Relaxed crystal structures

Ho2MnSi2 (C2/m), relaxed in r2SCAN:
{"group": "C2/m", "cell": {"a": 10.691, "b": 4.185, "c": 9.975, "beta": 117.84}, "sites": [["Ho", "4i", 0.0048, 0, 0.1776], ["Ho", "4i", 0.187, 0, 0.6067], ["Mn", "4i", 0.274, 0, 0.1316], ["Si", "4i", 0.3641, 0, 0.9367], ["Si", "4i", 0.4886, 0, 0.6156]]}

Ca2ScMn6Si6 (I4/mmm), relaxed in r2SCAN:
{"group": "I4/mmm", "cell": {"a": 4.024, "c": 31.178}, "sites": [["Ca", "4e", 0, 0, 0.3346], ["Sc", "2a", 0, 0, 0], ["Mn", "4d", 0, 0.5, 0.25], ["Mn", "8g", 0, 0.5, 0.0808], ["Si", "4e", 0, 0, 0.1264], ["Si", "4e", 0, 0, 0.2042], ["Si", "4e", 0, 0, 0.4629]]}
